Relaxed surfaces of Ba2TiO4 (P21/c)

Miller indices refer to the conventional cell with roughly a = 6.1 Å, b = 7.7 Å, c = 11.9 Å, beta = 117.8°. A slab's termination, or an adsorbate's site, needn't be the most stable one. Unless it was free, the lattice is the bulk crystal's, which may come from another functional.

A (010) slab (16 Ba, 32 O and 8 Ti atoms), relaxed in r2SCAN+rVV10:
56
Lattice="6.1019 0 0 -0.6373 10.4819 0 0 0 31.2649" pbc="T T F"
Ba 1.279 2.206 8.138
O 0.332 10.243 8.112
O 2.561 4.057 9.317
Ba 1.281 6.399 9.301
O 4.913 5.845 9.482
O 5.432 2.837 9.558
Ti 0.978 9.765 9.701
O 2.474 8.741 9.865
Ti 4.282 4.241 9.973
O 2.043 0.93 10.392
Ba 4.671 0.481 10.587
O -0.308 9.035 10.774
O 1.453 6.029 11.75
Ba 4.072 7.257 11.683
Ba 1.409 3.187 11.796
O 4.11 4.373 11.762
O 5.959 1.451 13.074
Ba 0.858 9.694 13.081
O 3.511 9.717 13.149
Ti 1.104 6.125 13.516
O 3.005 1.96 13.611
O -0.35 7.164 13.816
Ti 4.443 0.881 13.896
O 0.77 4.464 14.191
Ba 4.187 4.445 14.345
O 2.606 6.683 14.371
O 4.77 0.725 15.65
Ba 1.237 2.08 15.642
Ba 4.228 8.402 15.623
O 0.694 9.757 15.615
O 2.859 3.799 16.894
Ba 1.277 6.037 16.92
O 4.695 6.018 17.074
O 5.815 3.317 17.449
Ti 1.021 9.601 17.369
Ti 4.36 4.357 17.749
O 2.459 8.522 17.654
O 1.954 0.765 18.116
Ba 4.606 0.788 18.184
O -0.494 9.031 18.191
O 4.011 4.453 19.515
O 1.355 6.109 19.503
Ba 4.055 7.295 19.469
Ba 1.393 3.225 19.582
O 5.773 1.447 20.491
Ba 0.793 10.001 20.678
O 3.422 9.552 20.873
Ti 1.182 6.241 21.292
O 2.99 1.741 21.4
Ti 4.487 0.717 21.564
O 0.032 7.645 21.707
O 0.551 4.637 21.783
O 2.904 6.425 21.948
Ba 4.184 4.083 21.964
Ba 4.186 8.276 23.127
O 5.133 0.239 23.153

A (10-1) slab (16 Ba, 32 O and 8 Ti atoms), relaxed in r2SCAN+rVV10:
56
Lattice="7.6535 0 0 0 10.5013 0 0 0 27.9371" pbc="T T F"
O 4.671 6.549 8.15
O 0.986 8.633 8.055
Ba 6.002 8.717 8.445
O 7.463 5.431 8.791
Ba 2.115 6.497 9.079
O 3.748 9.738 9.069
Ti 1.906 9.688 9.186
O 1.378 0.908 9.336
Ti 5.753 5.754 9.346
Ba 7.619 3.011 9.676
Ba 3.854 1.853 9.823
O 5.124 4.171 9.971
O 5.834 7.052 10.649
O 1.557 8.899 10.799
O 6.2 1.573 11.173
O 2.084 3.19 11.153
O 2.345 6.081 11.823
Ba 3.902 8.362 12.072
Ba 1.137 0.639 12.23
O 3.739 0.578 12.152
Ti 1.727 4.471 12.397
Ba 5.037 4.426 12.587
O 7.597 4.571 12.61
Ba 7.644 7.451 12.566
Ti 5.446 0.879 12.659
O 6.325 9.833 13.048
O 5.127 6.739 13.932
O 2.001 8.788 13.924
O 5.653 2.083 14.013
O 2.527 4.133 14.005
O 1.328 1.039 14.889
O 0.056 6.3 15.327
Ti 2.208 9.993 15.278
Ba 0.009 3.421 15.371
Ba 2.617 6.446 15.351
Ti 5.927 6.401 15.54
Ba 6.516 10.232 15.707
O 3.915 10.293 15.785
Ba 3.751 2.51 15.865
O 5.309 4.791 16.114
O 5.57 7.681 16.784
O 1.453 9.299 16.764
O 6.097 1.973 17.138
O 1.82 3.82 17.288
O 2.53 6.7 17.967
Ba 3.8 9.018 18.114
Ba 0.034 7.861 18.261
Ti 1.901 5.118 18.591
O 6.275 9.964 18.601
Ti 5.747 1.183 18.751
O 3.906 1.134 18.868
Ba 5.539 4.375 18.858
O 0.19 5.44 19.146
Ba 1.652 2.154 19.492
O 2.983 4.323 19.787
O 6.668 2.239 19.882

A (10-2) slab (24 Ba, 48 O and 12 Ti atoms), relaxed in r2SCAN+rVV10:
84
Lattice="7.6535 0 0 0 12.4615 0 0 0 30.4211" pbc="T T F"
Ba 3.779 4.6 7.977
Ba 0.048 10.831 7.977
O 0.589 0.692 8.432
O 1.667 3.499 8.375
O 3.238 6.922 8.432
O 2.16 9.729 8.375
Ti 1.767 1.894 9.187
Ti 2.06 8.125 9.187
O 5.959 4.541 9.351
O 5.521 10.771 9.351
O 3.491 1.371 9.494
O 0.336 7.602 9.494
Ba 6.125 1.78 9.592
Ba 5.355 8.011 9.592
Ba 0.926 4.966 10.524
Ba 2.901 11.197 10.524
O 1.009 2.246 10.795
O 3.518 4.53 10.77
O 2.818 8.477 10.795
O 0.309 10.761 10.77
Ti 5.269 4.816 11.008
Ti 6.211 11.047 11.008
O 5.684 0.211 11.673
O 5.796 6.442 11.673
O 5.995 3.507 12.037
O 5.485 9.738 12.037
Ba 3.62 2.149 12.307
Ba 0.207 8.379 12.307
O 1.321 6.058 13.011
O 2.506 12.289 13.011
Ba 7.598 1.481 13.132
Ba 3.882 7.712 13.132
O 1.809 3.191 13.9
O 2.017 9.422 13.9
Ti 2.096 4.957 14.24
Ti 1.731 11.188 14.24
Ba 6.42 5.127 14.278
Ba 5.061 11.358 14.278
O 3.854 5.295 14.372
O 7.626 11.526 14.372
O 5.139 1.575 14.587
O 6.341 7.806 14.587
O 1.312 5.394 15.835
O 2.515 11.624 15.835
O 0.028 1.674 16.049
O 3.799 7.905 16.049
Ba 2.593 1.842 16.143
Ba 1.234 8.073 16.143
Ti 5.922 2.012 16.181
Ti 5.558 8.243 16.181
O 5.636 3.778 16.521
O 5.844 10.009 16.521
Ba 3.771 5.488 17.289
Ba 0.056 11.719 17.289
O 5.148 0.911 17.41
O 6.333 7.142 17.41
Ba 7.446 4.82 18.114
Ba 4.034 11.051 18.114
O 2.169 3.462 18.384
O 1.658 9.693 18.384
O 1.969 0.527 18.748
O 1.858 6.758 18.748
Ti 1.442 2.153 19.413
Ti 2.385 8.384 19.413
O 4.836 4.723 19.626
O 6.644 10.954 19.626
O 7.345 2.439 19.651
O 4.135 8.67 19.651
Ba 4.752 2.003 19.897
Ba 6.728 8.234 19.897
Ba 2.298 5.189 20.829
Ba 1.529 11.42 20.829
O 7.318 5.598 20.927
O 4.163 11.828 20.927
O 2.132 2.428 21.07
O 1.694 8.659 21.07
Ti 5.594 5.075 21.234
Ti 5.886 11.306 21.234
O 7.064 0.047 21.989
O 5.494 3.47 22.046
O 4.416 6.277 21.989
O 5.986 9.701 22.046
Ba 7.606 2.369 22.444
Ba 3.875 8.6 22.444

A (110) slab (24 Ba, 48 O and 12 Ti atoms), relaxed in r2SCAN+rVV10:
84
Lattice="9.7883 0 0 3.4065 11.3194 0 0 0 29.3492" pbc="T T F"
O 1.356 2.868 8.337
O 2.811 7.654 8.339
Ba 0.416 0.425 8.359
Ba 2.899 4.929 8.727
Ba 5.292 8.03 8.696
O 5.791 10.513 8.941
O 8.39 3.757 9.083
Ti 9.988 3.294 9.665
O 11.846 10.431 9.69
Ti 12 8.596 9.798
O 5.786 5.982 9.888
O 4.455 3.375 10.102
Ba 6.829 1.666 10.281
Ba 8.461 6.21 10.288
Ti 6.812 10.417 10.474
O 8.347 11.306 10.533
O 10.85 4.634 10.574
O 10.564 7.854 10.61
O 9.812 1.805 10.732
O 7.157 8.635 10.704
O 3.647 8.401 10.908
Ti 5.377 4.637 11.028
O 6.892 3.956 11.694
Ba 2.755 2.344 11.798
O 5.881 10.948 11.949
O 4.29 5.329 12.306
Ba 9.469 9.569 12.264
Ba 3.296 10.849 12.261
Ba 11.634 6.311 12.636
Ba 5.535 7.762 12.618
O 7.397 0.823 12.778
O 8.924 6.178 12.817
Ba 8.855 3.443 13.156
O 4.653 1.896 13.405
O 11.582 8.865 13.602
O 1.833 3.988 14.006
Ti 6.236 1.391 14.074
O 7.88 8.624 14.212
O 0.737 1.365 14.334
Ti 8.257 6.847 14.375
O 4.493 9.352 14.5
Ba 6.531 11.087 14.643
Ba 4.643 4.348 14.706
O 6.682 6.082 14.849
O 7.03 2.75 15.015
Ti 2.917 8.587 14.974
O 3.294 6.811 15.138
O 5.935 0.127 15.343
Ti 1.532 2.725 15.275
O 9.381 6.57 15.747
O 3.114 2.219 15.945
Ba 8.701 0.673 16.193
O 12.038 9.257 16.532
O 10.159 3.292 16.572
Ba 5.639 7.673 16.731
Ba 9.328 9.124 16.714
O 6.885 10.106 17.043
Ba 7.878 4.586 17.088
Ba 11.493 5.866 17.085
O 5.293 4.487 17.4
Ba 5.013 1.771 17.551
O 0.876 0.16 17.655
Ti 5.797 10.798 18.321
O 7.527 7.034 18.441
O 7.744 2.311 18.617
O 4.017 6.8 18.646
O 10.399 7.581 18.739
O 2.828 4.129 18.816
O 10.112 10.801 18.775
Ti 4.362 5.018 18.875
Ba 0.939 2.449 19.068
Ba 12.501 9.224 19.061
O 3.313 0.741 19.247
O 5.388 9.453 19.461
Ti 8.962 6.839 19.551
Ti 7.568 0.822 19.684
O 9.116 5.003 19.659
O 9.165 0.358 20.266
O 5.383 4.922 20.408
Ba 8.275 10.506 20.622
Ba 5.883 7.404 20.654
O 6.411 1.247 21.012
Ba 7.351 3.691 20.99
O 8.363 7.781 21.011

A (001) slab (8 Ba, 16 O and 4 Ti atoms), relaxed in r2SCAN+rVV10 with the first 14 atoms held:
28
Lattice="6.1019 0 0 0 7.6535 0 0 0 25.2084" pbc="T T F"
O 4.724 0.079 10.693
O 1.417 2.435 10.755
Ba 4.841 2.62 10.778
Ti 5.008 5.969 10.847
O 3.48 5.167 11.427
O 0.314 5.631 11.941
Ba 2.12 7.65 12.067
Ba 1.887 3.824 13.141
O 3.693 1.804 13.267
O 0.527 1.34 13.782
Ti 5.1 2.142 14.361
Ba 5.268 6.447 14.43
O 5.385 3.906 14.516
O 2.59 6.262 14.453
Ba 4.559 0.162 8.063
O 0.108 1.965 8.309
O 3.129 2.396 8.521
Ti 1.648 1.579 9.125
O 5.335 5.386 9.18
O 2.041 7.441 9.17
Ba 1.84 4.843 9.291
Ba 2.167 1.016 15.918
O 4.774 1.559 16.028
O 1.966 3.614 16.038
Ti 2.359 5.405 16.084
O 0.878 6.222 16.687
O 3.899 5.791 16.899
Ba 5.55 3.988 17.145

A (011) slab (16 Ba, 32 O and 8 Ti atoms), relaxed in r2SCAN+rVV10 with the first 22 atoms held:
56
Lattice="6.1019 0 0 -0.6373 12.9787 0 0 0 27.6994" pbc="T T F"
Ti 1.731 1.971 11.611
O 3.26 2.912 11.916
Ba 4.852 5.089 11.99
Ba 1.483 11.575 11.985
O 1.952 8.829 12.271
Ba 4.63 8.957 12.407
Ti 1.639 7.066 12.629
O 1.417 1.093 13.18
Ba 4.841 1.184 13.344
O 3.046 6.382 13.547
O 0.11 7.071 13.618
O -0.11 10.982 14.081
O 3.056 11.671 14.152
Ba 1.898 3.89 14.355
O 5.322 3.981 14.519
Ti 4.463 10.987 15.07
Ba 1.472 9.096 15.292
O 4.149 9.224 15.429
Ba 4.619 6.479 15.714
Ba 1.25 12.964 15.709
O 3.48 2.162 15.783
Ti 5.008 3.103 16.089
O -0.046 6.714 8.099
O 2.896 6.826 8.193
Ba 1.065 12.237 8.321
O 4.594 12.785 8.435
Ba 1.485 4.882 8.931
Ti 4.49 6.458 8.934
O 4.402 4.646 9.34
Ba 1.356 8.417 9.497
O 2.7 10.777 9.607
Ba 4.615 2.066 9.694
Ti 4.28 11.659 9.821
O -0.278 10.702 10.046
O 2.014 0.997 10.077
O 4.625 7.358 10.521
O 1.342 6.127 11.127
O 4.02 12.751 11.242
O 0.266 2.976 11.379
O 0.372 2.098 16.32
O 2.082 5.302 16.457
O 4.76 11.926 16.573
O 1.477 10.695 17.178
O 4.725 4.078 17.622
O 0.278 7.351 17.653
Ti 1.822 6.394 17.879
Ba 2.124 3.009 18.006
O 3.401 7.276 18.093
Ba 4.746 9.637 18.203
O 2.337 0.428 18.359
Ba 5.255 0.193 18.769
Ti 1.612 11.595 18.765
O 1.508 5.268 19.264
Ba 5.037 5.816 19.379
O 3.206 11.227 19.507
O 0.046 11.339 19.6

A (102) slab (32 Ba, 64 O and 16 Ti atoms), relaxed in r2SCAN+rVV10:
112
Lattice="7.6535 0 0 0 20.5437 0 0 0 28.5018" pbc="T T F"
O 1.615 6.318 8.074
O 2.212 16.589 8.074
O 6.529 8.023 8.542
O 4.951 18.294 8.542
Ba 1.412 8.629 8.876
Ba 2.415 18.901 8.876
O 3.817 9.536 9.094
O 0.01 19.808 9.094
Ba 7.519 1.808 9.354
Ba 3.962 12.08 9.354
O 5.178 0.545 9.505
Ti 2.214 5.493 9.507
Ti 5.555 9.159 9.526
O 6.302 10.817 9.505
Ti 1.613 15.765 9.507
Ti 5.925 19.431 9.526
O 4.013 5.163 9.687
Ba 6.525 5.822 9.68
O 7.467 15.435 9.687
Ba 4.955 16.094 9.68
O 1.281 3.945 9.85
O 2.546 14.216 9.85
Ba 3.734 2.487 10.276
Ba 0.092 12.759 10.276
O 1.574 6.664 10.806
O 2.253 16.936 10.806
O 1.587 1.28 11.158
O 5.681 8.443 11.222
O 2.24 11.551 11.158
O 5.799 18.714 11.222
O 6.207 2.719 11.458
O 5.273 12.991 11.458
Ba 3.818 6.891 12.271
Ba 0.009 17.163 12.271
O 6.328 5.447 12.431
O 5.152 15.719 12.431
O 3.731 3.98 12.508
O 0.096 14.252 12.508
Ba 1.166 3.916 12.606
Ba 2.66 14.188 12.606
Ti 2.09 0.497 12.725
Ti 5.51 3.845 12.725
Ti 1.736 10.769 12.725
Ti 5.97 14.117 12.725
Ba 6.429 0.344 12.792
Ba 5.051 10.616 12.792
O 3.877 0.426 12.907
O 7.603 10.698 12.907
Ba 0.016 7.699 13.035
O 2.472 9.135 13.007
Ba 3.811 17.971 13.035
O 1.355 19.407 13.007
O 1.41 1.554 14.037
O 2.417 11.826 14.037
O 2.036 6.18 14.131
O 1.791 16.452 14.131
O 5.862 3.196 14.371
O 5.618 13.468 14.371
O 5.236 7.822 14.465
O 6.244 18.094 14.465
O 6.298 0.241 15.495
Ba 3.843 1.677 15.466
O 5.182 10.513 15.495
Ba 7.638 11.949 15.466
O 0.05 8.95 15.595
O 3.777 19.222 15.595
Ba 2.602 9.032 15.71
Ba 1.224 19.304 15.71
Ti 1.684 5.531 15.777
Ti 5.917 8.879 15.777
Ti 2.143 15.803 15.777
Ti 5.563 19.151 15.777
Ba 4.993 5.46 15.896
Ba 6.487 15.732 15.896
O 7.558 5.396 15.994
O 3.922 15.668 15.994
O 2.501 3.929 16.071
O 1.326 14.201 16.071
Ba 7.644 2.485 16.231
Ba 3.836 12.757 16.231
O 2.38 6.657 17.044
O 1.447 16.929 17.044
O 1.855 0.934 17.279
O 5.414 8.097 17.344
O 1.972 11.205 17.279
O 6.066 18.368 17.344
O 5.4 2.712 17.696
O 6.08 12.984 17.696
Ba 7.561 6.889 18.226
Ba 3.919 17.161 18.226
O 5.108 5.432 18.652
O 6.372 15.703 18.652
Ba 2.699 3.554 18.822
O 0.187 4.213 18.814
Ba 1.128 13.826 18.822
O 3.64 14.485 18.814
Ti 1.728 0.217 18.976
Ti 6.041 3.883 18.995
O 1.351 8.831 18.997
Ti 2.099 10.489 18.976
Ti 5.44 14.155 18.995
O 2.476 19.103 18.997
Ba 3.692 7.568 19.148
Ba 0.135 17.84 19.148
O 3.837 10.112 19.407
O 7.644 20.384 19.407
Ba 5.238 0.747 19.626
Ba 6.242 11.019 19.626
O 2.702 1.354 19.96
O 1.125 11.625 19.96
O 5.442 3.059 20.428
O 6.039 13.33 20.428

A (001) slab (16 Ba, 32 O and 8 Ti atoms), relaxed in r2SCAN+rVV10 with the first 32 atoms held:
56
Lattice="6.1019 0 0 0 7.6535 0 0 0 35.6904" pbc="T T F"
O 0.314 5.631 11.941
Ba 2.12 7.65 12.067
Ba 1.887 3.824 13.141
O 3.693 1.804 13.267
O 0.527 1.34 13.782
Ti 5.1 2.142 14.361
Ba 5.268 6.447 14.43
O 5.385 3.906 14.516
O 2.59 6.262 14.453
O 1.992 3.748 15.934
Ba 2.109 1.206 16.019
O 4.787 1.392 15.996
Ti 2.276 5.512 16.088
O 0.747 6.313 16.668
O 3.683 5.85 17.182
Ba 5.49 3.83 17.308
Ba 5.257 0.003 18.382
O 0.961 2.023 18.508
O 3.897 2.487 19.023
Ti 2.368 1.685 19.602
Ba 2.535 5.033 19.671
O 5.959 5.219 19.694
O 2.653 7.575 19.757
O 5.361 0.079 21.175
O 2.055 2.435 21.237
Ba 5.479 2.62 21.26
Ti 5.646 5.969 21.329
O 4.117 5.167 21.909
O 0.951 5.631 22.423
Ba 2.757 7.65 22.549
Ba 2.524 3.824 23.623
O 4.331 1.804 23.749
Ba 4.588 0.231 8.063
O 0.124 2.073 8.383
O 3.143 2.459 8.534
Ti 1.678 1.61 9.144
O 2.049 7.468 9.077
O 5.343 5.5 9.177
Ba 1.823 4.889 9.282
O 4.671 0.163 10.711
Ba 4.847 2.715 10.713
O 1.492 2.344 10.826
Ti 4.998 6.049 10.85
O 3.472 5.182 11.371
O 1.172 1.356 24.319
Ti 5.748 2.222 24.841
O 3.152 6.171 24.864
O 6.075 3.99 24.98
Ba 5.899 6.542 24.978
Ba 2.822 1.062 26.409
O 5.404 1.673 26.513
Ti 2.966 5.437 26.546
O 2.596 3.641 26.614
O 1.501 6.286 27.156
O 4.52 5.899 27.308
Ba 0.056 4.058 27.627

A (010) slab (24 Ba, 48 O and 12 Ti atoms), relaxed in r2SCAN+rVV10 with the first 32 atoms held:
84
Lattice="6.1019 0 0 -0.6373 10.4819 0 0 0 38.9185" pbc="T T F"
Ba 1.25 2.084 15.629
Ba 4.215 8.398 15.636
O 0.717 9.773 15.554
O 4.748 0.709 15.711
Ba 1.261 6.035 16.839
O 2.842 3.798 16.973
O 4.685 6.012 17.024
Ti 1.001 9.619 17.317
O 5.778 3.284 17.436
O 2.409 8.525 17.655
Ti 4.371 4.378 17.774
O 1.952 0.771 18.067
O -0.527 9.039 18.119
Ba 4.63 0.794 18.253
O 1.378 5.95 19.38
Ba 1.483 3.157 19.456
O 4.087 4.532 19.538
Ba 3.982 7.325 19.462
Ba 0.834 9.687 20.666
O 5.992 1.443 20.799
O 3.512 9.711 20.851
Ti 1.093 6.104 21.144
O 3.056 1.957 21.263
O -0.314 7.198 21.482
Ti 4.463 0.863 21.601
O 0.78 4.47 21.894
O 2.622 6.684 21.946
Ba 4.204 4.446 22.08
O 0.717 9.773 23.207
Ba 1.25 2.084 23.283
Ba 4.215 8.398 23.289
O 4.748 0.709 23.365
Ba 1.272 2.211 8.144
O 0.407 10.239 8.075
O 2.559 4.058 9.324
Ba 1.278 6.406 9.288
O 4.912 5.843 9.48
O 5.425 2.834 9.573
Ti 0.975 9.771 9.694
O 2.464 8.747 9.918
Ti 4.28 4.244 9.98
O 2.017 0.936 10.403
Ba 4.65 0.502 10.643
O -0.341 9.05 10.737
O 1.434 6.023 11.726
Ba 4.074 7.259 11.686
Ba 1.41 3.19 11.804
O 4.108 4.378 11.77
Ba 0.869 9.691 13.049
O 5.972 1.462 13.138
O 3.528 9.728 13.171
Ti 1.112 6.132 13.494
O 3.03 1.966 13.621
O -0.332 7.176 13.816
Ti 4.453 0.879 13.947
O 0.788 4.477 14.197
O 2.629 6.691 14.319
Ba 4.201 4.448 14.362
O 2.836 3.791 24.6
Ba 1.263 6.034 24.557
O 4.676 6.005 24.722
Ti 1.012 9.603 24.971
O 5.797 3.306 25.103
O 2.435 8.516 25.297
Ti 4.353 4.35 25.425
O 1.936 0.753 25.748
O -0.507 9.02 25.78
Ba 4.595 0.791 25.87
O 1.357 6.104 27.148
Ba 4.055 7.292 27.115
Ba 1.39 3.223 27.232
O 4.03 4.459 27.192
O 5.806 1.432 28.181
Ba 0.814 9.98 28.276
O 3.448 9.546 28.516
Ti 1.185 6.238 28.939
O 3.001 1.735 29
Ti 4.49 0.711 29.225
O 0.039 7.648 29.345
O 0.552 4.639 29.439
Ba 4.186 4.076 29.63
O 2.906 6.424 29.595
O 5.057 0.243 30.844
Ba 4.192 8.271 30.774

A (10-2) slab (32 Ba, 64 O and 16 Ti atoms), relaxed in r2SCAN+rVV10 with the first 44 atoms held:
112
Lattice="7.6535 0 0 0 12.4615 0 0 0 35.5537" pbc="T T F"
Ti 2.142 4.987 14.299
Ti 1.685 11.218 14.299
Ba 6.447 5.136 14.402
Ba 5.033 11.367 14.402
O 5.167 1.642 14.523
O 3.906 5.271 14.455
O 6.313 7.873 14.523
O 7.575 11.502 14.455
O 1.34 5.327 15.899
O 2.487 11.557 15.899
O 0.079 1.698 15.966
Ba 2.62 1.833 16.019
O 3.748 7.929 15.966
Ba 1.206 8.064 16.019
Ti 5.969 1.982 16.122
Ti 5.512 8.212 16.122
O 5.631 3.663 16.714
O 5.85 9.894 16.714
O 5.219 0.776 17.27
O 6.262 7.007 17.27
Ba 3.824 5.523 17.389
Ba 0.003 11.754 17.389
Ba 7.65 4.746 18.165
Ba 3.83 10.977 18.165
O 2.435 3.262 18.284
O 1.392 9.493 18.284
O 2.023 0.375 18.84
O 1.804 6.606 18.84
Ti 1.685 2.057 19.432
Ti 2.142 8.287 19.432
Ba 5.033 2.205 19.535
Ba 6.447 8.436 19.535
O 7.575 2.34 19.587
O 3.906 8.571 19.587
O 5.167 4.942 19.655
O 6.313 11.173 19.655
O 2.487 2.396 21.031
O 1.34 8.627 21.031
O 0.079 4.998 21.099
O 3.748 11.229 21.099
Ba 2.62 5.133 21.151
Ba 1.206 11.364 21.151
Ti 5.969 5.282 21.255
Ti 5.512 11.512 21.255
Ba 3.786 4.681 8.013
Ba 0.041 10.912 8.013
O 0.553 0.79 8.403
O 1.68 3.585 8.421
O 3.274 7.021 8.403
O 2.147 9.816 8.421
Ti 1.755 1.954 9.182
Ti 2.072 8.185 9.182
O 5.966 4.574 9.388
O 5.515 10.804 9.388
O 3.471 1.416 9.502
O 0.355 7.647 9.502
Ba 6.109 1.834 9.597
Ba 5.372 8.065 9.597
Ba 0.937 4.994 10.62
Ba 2.889 11.224 10.62
O 0.997 2.288 10.793
O 3.535 4.632 10.828
O 2.83 8.519 10.793
O 0.292 10.863 10.828
Ti 5.3 4.874 11.051
Ti 6.181 11.105 11.051
O 5.63 0.268 11.682
O 5.851 6.498 11.682
O 6.024 3.571 12.083
O 5.456 9.801 12.083
Ba 3.63 2.199 12.292
Ba 0.197 8.43 12.292
Ba 7.604 1.486 13.105
O 1.383 6.18 13.139
Ba 3.876 7.717 13.105
O 2.444 12.411 13.139
O 1.793 3.266 13.831
O 2.034 9.497 13.831
O 5.861 0.772 21.723
O 5.619 7.003 21.723
Ba 0.049 2.552 22.449
O 5.21 4.089 22.415
Ba 3.777 8.783 22.449
O 6.271 10.32 22.415
Ba 4.023 1.839 23.262
Ba 7.457 8.07 23.262
O 1.629 0.468 23.471
O 2.198 6.698 23.471
O 2.024 3.77 23.871
O 1.803 10.001 23.871
Ti 1.473 5.395 24.503
Ti 2.354 11.626 24.503
O 7.362 5.637 24.725
O 4.119 11.867 24.725
O 6.657 1.75 24.761
O 4.824 7.981 24.761
Ba 4.764 5.275 24.933
Ba 6.716 11.506 24.933
Ba 1.545 2.204 25.957
Ba 2.282 8.435 25.957
O 4.182 2.622 26.051
O 7.298 8.853 26.051
O 2.139 5.695 26.165
O 1.688 11.926 26.165
Ti 5.899 2.084 26.371
Ti 5.582 8.315 26.371
O 5.974 0.453 27.133
O 5.506 6.684 27.133
O 7.101 3.248 27.151
O 4.379 9.479 27.151
Ba 7.612 5.588 27.54
Ba 3.868 11.819 27.54

A (10-1) slab (24 Ba, 48 O and 12 Ti atoms), relaxed in r2SCAN+rVV10 with the first 32 atoms held:
84
Lattice="7.6535 0 0 0 10.5013 0 0 0 34.0277" pbc="T T F"
O 5.85 2.139 13.845
O 2.487 3.989 13.946
O 5.167 6.883 13.991
O 1.804 8.733 14.092
O 1.392 1.022 15.018
Ba 0.003 3.432 15.342
O 0.079 6.226 15.277
Ba 2.62 6.318 15.389
Ti 2.142 9.91 15.43
Ba 3.83 2.374 15.64
Ti 5.969 6.397 15.552
Ba 6.447 9.989 15.593
O 3.906 10.082 15.705
O 5.219 4.784 15.964
O 5.631 7.574 16.89
O 6.313 1.817 17.036
O 1.34 9.425 16.992
O 2.023 3.668 17.138
O 2.435 6.458 18.064
O 3.748 1.16 18.323
Ba 1.206 1.253 18.434
Ba 3.824 8.868 18.388
Ti 1.685 4.845 18.476
Ti 5.512 1.332 18.597
Ba 5.033 4.924 18.639
Ba 7.65 7.81 18.685
O 7.575 5.016 18.75
O 6.262 10.22 19.01
O 5.85 2.509 19.935
O 2.487 4.359 20.037
O 5.167 7.253 20.081
O 1.804 9.103 20.183
O 4.799 6.636 8.176
O 1.03 8.596 8.213
Ba 6.077 8.815 8.737
O 7.549 5.505 8.943
Ba 2.255 6.497 9.13
O 1.427 0.938 9.311
Ti 1.902 9.698 9.332
O 3.737 9.658 9.301
Ti 5.802 5.789 9.394
Ba 7.626 3.015 9.628
Ba 3.848 1.886 9.779
O 5.133 4.187 9.935
O 5.729 7 10.782
O 6.211 1.419 10.969
O 1.469 9.031 10.98
O 2.099 3.27 11.055
O 2.401 6.11 11.915
O 3.74 0.714 12.215
Ba 3.843 8.447 12.221
Ba 1.16 0.761 12.354
Ti 1.724 4.475 12.36
Ti 5.502 0.909 12.549
O 7.594 4.565 12.534
Ba 5.031 4.57 12.562
Ba 7.642 7.449 12.583
O 6.282 9.827 12.997
O 1.371 1.415 21.031
Ba 0.011 3.793 21.444
O 0.06 6.677 21.494
Ba 2.622 6.672 21.466
Ti 2.152 10.333 21.479
Ti 5.929 6.767 21.668
Ba 6.493 10.481 21.674
O 3.914 0.026 21.812
Ba 3.81 2.795 21.806
O 5.253 5.132 22.113
O 6.185 2.211 23.047
O 5.555 7.972 22.973
O 1.442 9.823 23.059
O 1.925 4.242 23.246
O 2.52 7.055 24.093
Ba 3.805 9.356 24.248
Ba 0.027 8.227 24.4
Ti 1.851 5.453 24.634
Ti 5.752 1.544 24.696
O 3.916 1.584 24.727
O 6.227 10.304 24.717
Ba 5.399 4.745 24.898
O 0.105 5.737 25.084
Ba 1.576 2.427 25.291
O 6.623 2.646 25.815
O 2.855 4.606 25.852
